Relaxed structures from a DFT study of these cases:
- solid W(C9H14Si)(CO)3 (C9H14Si has SMILES C[Si](C)(C)c1ccccc1); molecular crystal, 2 formula units per primitive cell, hypothetical packing copied from the Mo analogue
- gaseous W(C9H14Si)(CO)3 (C9H14Si has SMILES C[Si](C)(C)c1ccccc1); 2 formula units per primitive cell, hypothetical packing copied from the Mo analogue

They can include metastable forms, forms that only their symmetry keeps from distorting, and reference structures, such as a clean host or a free molecule. Many lattices were held, and may come from another functional.

The crystal (W(C9H14Si)(CO)3), relaxed in rev-vdW-DF2 with the lattice free:
{"group": "P-1", "cell": {"a": 6.383, "b": 6.768, "c": 16.32, "alpha": 84.55, "beta": 79.36, "gamma": 76.1}, "sites": [["C", "2i", 0.0263, 0.2736, 0.5818], ["C", "2i", 0.0698, 0.3306, 0.2558], ["C", "2i", 0.1046, 0.7995, 0.2107], ["C", "2i", 0.1231, 0.3395, 0.0908], ["C", "2i", 0.1236, 0.8085, 0.123], ["C", "2i", 0.2907, 0.717, 0.2516], ["C", "2i", 0.3314, 0.7352, 0.0726], ["C", "2i", 0.3711, 0.915, 0.3999], ["C", "2i", 0.4402, 0.4458, 0.3996], ["C", "2i", 0.4784, 0.2076, 0.1715], ["C", "2i", 0.483, 0.3445, 0.8891], ["C", "2i", 0.4953, 0.6451, 0.1999], ["H", "2i", 0.0203, 0.1301, 0.9064], ["H", "2i", 0.0407, 0.2846, 0.5131], ["H", "2i", 0.0562, 0.1437, 0.7523], ["H", "2i", 0.0977, 0.3928, 0.5996], ["H", "2i", 0.1252, 0.1232, 0.599], ["H", "2i", 0.2524, 0.0598, 0.3913], ["H", "2i", 0.3235, 0.4015, 0.9268], ["H", "2i", 0.3458, 0.7402, 0.0048], ["H", "2i", 0.3589, 0.422, 0.772], ["H", "2i", 0.3833, 0.5593, 0.6158], ["H", "2i", 0.3916, 0.8961, 0.4661], ["H", "2i", 0.4005, 0.4115, 0.4672], ["H", "2i", 0.4098, 0.323, 0.367], ["H", "2i", 0.4704, 0.0736, 0.6383], ["O", "2i", 0.0394, 0.7484, 0.6909], ["O", "2i", 0.0418, 0.2693, 0.0447], ["O", "2i", 0.3777, 0.9379, 0.8252], ["Si", "2i", 0.2687, 0.6991, 0.3698], ["W", "2i", 0.2528, 0.4607, 0.1678]]}

A free molecule (12 C, 14 H, 3 O, 1 Si and 1 W atoms), relaxed in rev-vdW-DF2:
31
pbc="F F F"
H -0.464 -3.551 1.132
H -1.364 -2.421 0.088
H 0.224 -3.039 -0.421
H 2.07 -2.593 2.698
H 2.801 -2.114 1.148
H 2.664 -0.931 2.469
H -0.799 -1.475 3.456
H -0.13 0.16 3.32
H -1.591 -0.285 2.397
H 1.159 3.131 -2.494
H 1.615 0.764 -3.2
H 0.502 3.637 -0.119
H 1.238 -1.101 -1.588
H 0.136 1.768 1.486
O -3.374 1.176 0.599
O -2.188 -1.373 -2.792
O -2.473 2.982 -3.32
C -2.474 1.152 -0.153
C -1.741 -0.432 -2.255
C -1.911 2.269 -2.58
C -0.36 -2.694 0.447
C 2.154 -1.77 1.97
C -0.613 -0.649 2.75
C 1.056 2.319 -1.774
C 1.317 0.984 -2.175
C 0.688 2.609 -0.429
C 1.099 -0.074 -1.245
C 0.483 1.536 0.477
C 0.717 0.167 0.113
Si 0.458 -1.258 1.335
W -0.902 1.103 -1.343

A free molecule (12 C, 14 H, 3 O, 1 Si and 1 W atoms), relaxed in rev-vdW-DF2:
31
pbc="F F F"
H 0.406 3.372 -1.781
H -0.955 2.526 -1.009
H 0.362 3.21 -0.017
H 3.178 1.873 -0.009
H 3.508 0.464 -1.043
H 3.284 2.071 -1.774
H 0.984 0.899 -3.596
H 1.277 -0.698 -2.884
H -0.364 0.003 -2.859
H -0.262 -2.499 3.323
H -0.42 -0.005 3.604
H 0.385 -3.441 1.083
H 0.182 1.526 1.734
H 0.992 -1.934 -0.804
O -3.945 -0.032 2.575
O -3.128 -3.523 0.014
O -2.797 0.507 -1.584
C -3.049 -0.393 1.913
C -2.542 -2.558 0.325
C -2.326 -0.055 -0.668
C 0.132 2.69 -0.96
C 2.933 1.401 -0.973
C 0.706 0.236 -2.76
C -0.002 -1.835 2.5
C -0.09 -0.424 2.652
C 0.363 -2.361 1.231
C 0.259 0.448 1.585
C 0.714 -1.498 0.157
C 0.618 -0.076 0.302
Si 1.085 1.084 -1.131
W -1.487 -0.977 0.857

A free molecule (12 C, 14 H, 3 O, 1 Si and 1 W atoms), relaxed in rev-vdW-DF2:
31
pbc="F F F"
H 3.505 0.42 -1.458
H 2.12 1.503 -1.178
H 3.124 0.951 0.189
H 3.401 -2.568 -0.41
H 2.926 -1.985 1.203
H 1.908 -3.167 0.348
H 1.728 -1.683 -2.919
H 0.247 -2.297 -2.163
H 0.319 -0.61 -2.728
H -2.913 0.489 2.935
H -0.735 1.726 3.151
H -3.138 -1.39 1.282
H 1.142 1.203 1.597
H -1.256 -1.905 -0.269
O -2.533 0.465 -2.743
O 0.014 3.568 -0.963
O -4.11 2.999 0.496
C -2.196 0.743 -1.655
C -0.616 2.67 -0.548
C -3.17 2.314 0.352
C 2.674 0.644 -0.769
C 2.541 -2.276 0.213
C 0.899 -1.412 -2.247
C -2.069 0.22 2.298
C -0.838 0.921 2.425
C -2.199 -0.844 1.368
C 0.226 0.613 1.534
C -1.118 -1.129 0.487
C 0.138 -0.444 0.568
Si 1.579 -0.869 -0.585
W -1.6 1.126 0.186
